Relaxed surfaces of ScMn31Si8B12 (Pm)

Miller indices refer to the conventional cell with roughly a = 15.3 Å, b = 6.0 Å, c = 6.2 Å, beta = 90.1°. A slab's termination, or an adsorbate's site, needn't be the most stable one. Unless it was free, the lattice is the bulk crystal's, which may come from another functional.

A (001) slab (24 B, 62 Mn, 2 Sc and 16 Si atoms, net moment 73.8 μB), relaxed in RPBE with the first 72 atoms held:
104
Lattice="5.8765 0 0 0 15.2136 0 0 0 26.5497" pbc="T T F"
Sc 0 14.957 6.01
Mn 0 8.128 6.336
Mn 2.938 8.112 6.35
Mn 2.938 14.778 6.39
Mn 2.938 3.752 6.673
Mn 0 3.781 6.835
Mn 1.49 10.138 7.102
Mn 4.387 10.138 7.102
Mn 1.431 12.73 7.102
Mn 4.446 12.73 7.102
Mn 1.483 1.661 7.445
Mn 4.394 1.661 7.445
Mn 1.475 5.956 7.391
Mn 4.402 5.956 7.391
B 1.47 8.045 7.966
B 4.407 8.045 7.966
B 0 11.431 8.012
B 2.938 11.468 7.981
B 1.452 14.786 7.989
B 4.424 14.786 7.989
B 0 0.492 8.407
B 2.938 0.474 8.439
B 1.519 3.831 8.403
B 4.357 3.831 8.403
B 0 7.137 8.399
B 2.938 7.152 8.423
Mn 2.938 13.571 8.942
Mn 0 9.261 8.981
Mn 2.938 9.258 9.065
Mn 0 13.591 9.133
Mn 0 2.55 9.169
Mn 2.938 2.521 9.213
Mn 0 5.11 9.173
Mn 2.938 5.144 9.188
Mn 1.472 11.37 9.429
Mn 4.404 11.37 9.429
Mn 1.464 0.491 10.082
Mn 4.413 0.491 10.082
Mn 1.467 7.159 10.072
Mn 4.41 7.159 10.072
Mn 1.489 3.858 10.868
Mn 4.387 3.858 10.868
Si 1.411 9.478 11.028
Si 4.465 9.478 11.028
Si 1.636 13.244 10.974
Si 4.241 13.244 10.974
Si 2.938 1.897 11.538
Si 0 1.998 11.488
Si 0 5.767 11.508
Si 2.938 5.768 11.515
Mn 0 11.498 11.642
Mn 2.938 11.274 11.685
Sc 0 14.691 12.365
Mn 0 8.058 12.473
Mn 2.938 8.11 12.464
Mn 2.938 14.801 12.514
Mn 2.938 3.828 13.077
Mn 0 3.851 13.11
Mn 1.41 10.11 13.362
Mn 4.466 10.11 13.362
Mn 1.54 12.706 13.364
Mn 4.336 12.706 13.364
Mn 1.456 1.667 13.497
Mn 4.421 1.667 13.497
Mn 1.482 5.997 13.473
Mn 4.395 5.997 13.473
B 1.468 8.078 14.11
B 4.409 8.078 14.11
B 2.938 11.365 14.109
B 0 11.491 14.11
B 1.488 14.788 14.19
B 4.388 14.788 14.19
B 0 0.484 14.626
B 2.938 0.499 14.637
B 1.488 3.789 14.616
B 4.388 3.789 14.616
B 0 7.157 14.568
B 2.938 7.182 14.565
Mn 2.938 9.291 15.229
Mn 0 13.586 15.189
Mn 0 5.113 15.323
Mn 2.938 5.135 15.327
Mn 0 9.273 15.271
Mn 2.938 13.576 15.277
Mn 0 2.538 15.378
Mn 2.938 2.528 15.401
Mn 1.456 11.367 15.57
Mn 4.42 11.367 15.57
Mn 1.477 7.177 16.106
Mn 4.399 7.177 16.106
Mn 1.469 0.434 16.268
Mn 4.407 0.434 16.268
Mn 1.471 3.884 17.119
Mn 4.406 3.884 17.119
Si 1.388 13.275 17.224
Si 4.489 13.275 17.224
Si 1.493 9.324 17.267
Si 4.383 9.324 17.267
Si 0 5.931 17.578
Si 2.938 5.923 17.591
Mn 0 11.254 17.638
Mn 2.938 11.326 17.586
Si 0 1.874 17.695
Si 2.938 1.874 17.707

A (001) slab with N added as an adsorbate (24 B, 62 Mn, 1 N, 2 Sc and 16 Si atoms, net moment 74.6 μB), relaxed in RPBE with the first 68 atoms held:
105
Lattice="5.8765 0 0 0 15.2136 0 0 0 26.5497" pbc="T T F"
Si 0 1.877 6.372
Si 2.938 1.878 6.355
Si 2.938 5.935 6.441
Mn 0 11.277 6.412
Si 0 5.939 6.459
Mn 2.938 11.343 6.469
Si 1.489 9.343 6.778
Si 4.387 9.343 6.778
Si 1.391 13.294 6.826
Si 4.485 13.294 6.826
Mn 1.471 3.889 6.923
Mn 4.406 3.889 6.923
Mn 1.472 0.449 7.796
Mn 4.405 0.449 7.796
Mn 1.474 7.194 7.926
Mn 4.402 7.194 7.926
Mn 1.457 11.374 8.48
Mn 4.419 11.374 8.48
Mn 2.938 2.546 8.662
Mn 0 2.561 8.689
Mn 0 5.122 8.716
Mn 2.938 5.147 8.704
Mn 0 9.278 8.778
Mn 2.938 9.295 8.816
Mn 2.938 13.583 8.774
Mn 0 13.588 8.86
B 0 0.482 9.427
B 2.938 0.509 9.431
B 1.501 3.839 9.46
B 4.375 3.839 9.46
B 0 7.156 9.462
B 2.938 7.173 9.452
B 1.468 8.078 9.94
B 4.409 8.078 9.94
B 2.938 11.365 9.941
B 0 11.491 9.94
B 1.488 14.788 9.859
B 4.388 14.788 9.859
Mn 1.456 1.667 10.553
Mn 4.421 1.667 10.553
Mn 1.482 5.997 10.577
Mn 4.395 5.997 10.577
Mn 1.41 10.11 10.687
Mn 4.466 10.11 10.687
Mn 1.54 12.706 10.686
Mn 4.336 12.706 10.686
Mn 0 3.851 10.939
Mn 2.938 3.828 10.973
Mn 2.938 14.801 11.536
Mn 0 8.058 11.577
Mn 2.938 8.11 11.586
Sc 0 14.691 11.685
Mn 2.938 11.274 12.365
Mn 0 11.498 12.407
Si 2.938 1.897 12.511
Si 0 5.767 12.542
Si 2.938 5.768 12.534
Si 0 1.998 12.562
Si 1.411 9.478 13.022
Si 4.465 9.478 13.022
Si 1.636 13.244 13.075
Si 4.241 13.244 13.075
Mn 1.489 3.858 13.182
Mn 4.387 3.858 13.182
Mn 1.464 0.491 13.968
Mn 4.413 0.491 13.968
Mn 1.467 7.159 13.978
Mn 4.41 7.159 13.978
Mn 1.484 11.387 14.603
Mn 4.393 11.387 14.603
Mn 2.938 2.529 14.807
Mn 0 2.559 14.842
Mn 0 5.067 14.895
Mn 2.938 5.116 14.854
Mn 0 13.588 14.926
Mn 2.938 9.252 14.982
Mn 0 9.255 15.054
Mn 2.938 13.586 15.105
B 0 0.483 15.59
B 2.938 0.504 15.632
B 0 7.13 15.642
B 2.938 7.138 15.624
B 1.515 3.809 15.653
B 4.362 3.809 15.653
B 0 11.405 16.026
B 1.47 8.041 16.077
B 4.407 8.041 16.077
B 2.938 11.437 16.057
B 1.444 14.815 16.083
B 4.432 14.815 16.084
Mn 1.46 1.695 16.676
Mn 4.416 1.695 16.676
Mn 1.466 5.949 16.653
Mn 4.41 5.949 16.653
Mn 1.485 10.127 16.933
Mn 4.392 10.127 16.933
Mn 1.448 12.712 16.938
Mn 4.428 12.712 16.938
Mn 0 3.744 17.224
Mn 2.938 3.804 17.353
Mn 2.938 14.708 17.649
Mn 0 8.12 17.707
Mn 2.938 8.107 17.696
N 0 1.929 17.949
Sc 0.001 15.066 18.126
